Relaxed structures from a DFT study of Si2 adsorbed on Ni-terminated δ-Ni2Si(100) (axes b < a < c)

They can include metastable forms and reference structures, such as a clean host or a free molecule. Learned potentials proposed many of the starting structures, and made any amorphous part.

A slab (Ni48Si26), relaxed in rev-vdW-DF2 with the first 32 atoms held:
74
Lattice="10.2355 0 0 -0.551 10.2207 0 0 0 20" pbc="T T F"
Ni 0.311 1.679 6
Ni 7.85 4.234 6
Ni 5.154 6.789 6
Ni 2.457 9.344 6
Ni 4.737 0.949 6.646
Ni 2.041 3.504 6.646
Ni 9.58 6.059 6.646
Ni 6.883 8.614 6.646
Si 9.008 0.055 6.872
Si 6.311 2.61 6.872
Si 3.615 5.165 6.872
Si 0.918 7.72 6.872
Si 2.542 1.332 7.232
Si -0.155 3.887 7.232
Si 7.384 6.443 7.232
Si 4.687 8.998 7.232
Ni 8.507 2.226 7.459
Ni 5.81 4.782 7.459
Ni 3.114 7.337 7.459
Ni 0.417 9.892 7.459
Ni 6.777 0.401 8.104
Ni 4.081 2.956 8.104
Ni 1.384 5.511 8.104
Ni 8.923 8.067 8.104
Ni 0.762 2.154 8.508
Ni 8.3 4.709 8.508
Ni 5.604 7.264 8.508
Ni 2.907 9.819 8.508
Ni 9.268 0.329 9.154
Ni 6.571 2.884 9.154
Ni 3.874 5.439 9.154
Ni 1.178 7.994 9.154
Si 2.311 3.774 9.343
Si 9.839 6.332 9.276
Si 7.138 8.898 9.343
Si 5.002 1.228 9.37
Si 8.736 2.462 9.784
Si 6.032 5.024 9.785
Si 3.34 7.575 9.795
Si 0.642 10.132 9.795
Ni 2.779 1.577 9.93
Ni 0.091 4.129 9.903
Ni 7.612 6.702 9.902
Ni 4.919 9.248 9.929
Ni 7.218 0.87 10.567
Ni 4.527 3.418 10.567
Ni 1.805 5.94 10.56
Ni 9.331 8.509 10.56
Ni 7.88 4.267 10.956
Ni 0.299 1.695 11.069
Ni 5.167 6.781 11.069
Ni 2.475 9.367 11.055
Ni 9.549 6.027 11.478
Ni 4.69 0.899 11.598
Ni 2.035 3.476 11.567
Ni 6.853 8.607 11.567
Si -0.127 3.827 12.225
Si 7.321 6.468 12.223
Si 0.855 7.656 12.234
Si 2.496 1.305 12.255
Ni 8.445 2.239 12.344
Ni 5.823 4.725 12.344
Si 3.56 5.082 12.274
Ni 3.072 7.289 12.257
Si 4.66 8.952 12.253
Ni 0.368 9.852 12.259
Si 8.374 10.218 12.275
Si 6.176 2.47 12.367
Ni 6.725 0.328 12.931
Ni 4.009 2.902 12.932
Ni 1.297 5.47 12.942
Ni 8.885 7.976 12.94
Si 7.81 4.195 13.427
Si 9.494 5.969 13.934

A slab (Ni48Si26), relaxed in rev-vdW-DF2 with the first 32 atoms held:
74
Lattice="10.2355 0 0 -0.551 10.2207 0 0 0 20" pbc="T T F"
Ni 0.311 1.679 6
Ni 7.85 4.234 6
Ni 5.154 6.789 6
Ni 2.457 9.344 6
Ni 4.737 0.949 6.646
Ni 2.041 3.504 6.646
Ni 9.58 6.059 6.646
Ni 6.883 8.614 6.646
Si 9.008 0.055 6.872
Si 6.311 2.61 6.872
Si 3.615 5.165 6.872
Si 0.918 7.72 6.872
Si 2.542 1.332 7.232
Si -0.155 3.887 7.232
Si 7.384 6.443 7.232
Si 4.687 8.998 7.232
Ni 8.507 2.226 7.459
Ni 5.81 4.782 7.459
Ni 3.114 7.337 7.459
Ni 0.417 9.892 7.459
Ni 6.777 0.401 8.104
Ni 4.081 2.956 8.104
Ni 1.384 5.511 8.104
Ni 8.923 8.067 8.104
Ni 0.762 2.154 8.508
Ni 8.3 4.709 8.508
Ni 5.604 7.264 8.508
Ni 2.907 9.819 8.508
Ni 9.268 0.329 9.154
Ni 6.571 2.884 9.154
Ni 3.874 5.439 9.154
Ni 1.178 7.994 9.154
Si 7.12 8.864 9.278
Si 4.983 1.229 9.364
Si 2.306 3.784 9.417
Si 9.846 6.319 9.364
Si 8.755 2.499 9.717
Si 0.676 10.155 9.717
Si 6.058 5.011 9.807
Si 3.329 7.596 9.807
Ni 7.629 6.684 9.932
Ni 4.915 9.255 9.932
Ni 2.785 1.587 9.981
Ni 0.087 4.144 9.981
Ni 4.477 3.417 10.545
Ni 1.822 5.932 10.545
Ni 7.145 0.983 10.568
Ni 9.484 8.465 10.568
Ni 0.333 1.702 10.976
Ni 5.158 6.794 11.045
Ni 7.917 4.122 11.126
Ni 2.342 9.405 11.125
Si 8.959 0.003 11.544
Ni 6.818 8.546 11.501
Ni 4.792 0.902 11.627
Ni 9.53 6.111 11.627
Ni 1.994 3.455 11.687
Ni 5.802 4.733 12.225
Ni 3.066 7.326 12.225
Si 2.625 1.261 12.307
Si 6.351 2.512 12.323
Si 10.005 3.966 12.307
Si 3.563 5.111 12.284
Si 7.354 6.424 12.271
Si 0.818 7.755 12.323
Si 4.67 8.966 12.271
Ni 8.641 2.073 12.58
Ni 0.257 10.018 12.58
Ni 6.92 0.266 12.934
Ni 4.12 2.92 12.895
Ni 1.346 5.549 12.895
Ni 8.78 8.202 12.934
Si 0.606 1.989 13.573
Si 9.007 0.053 13.965
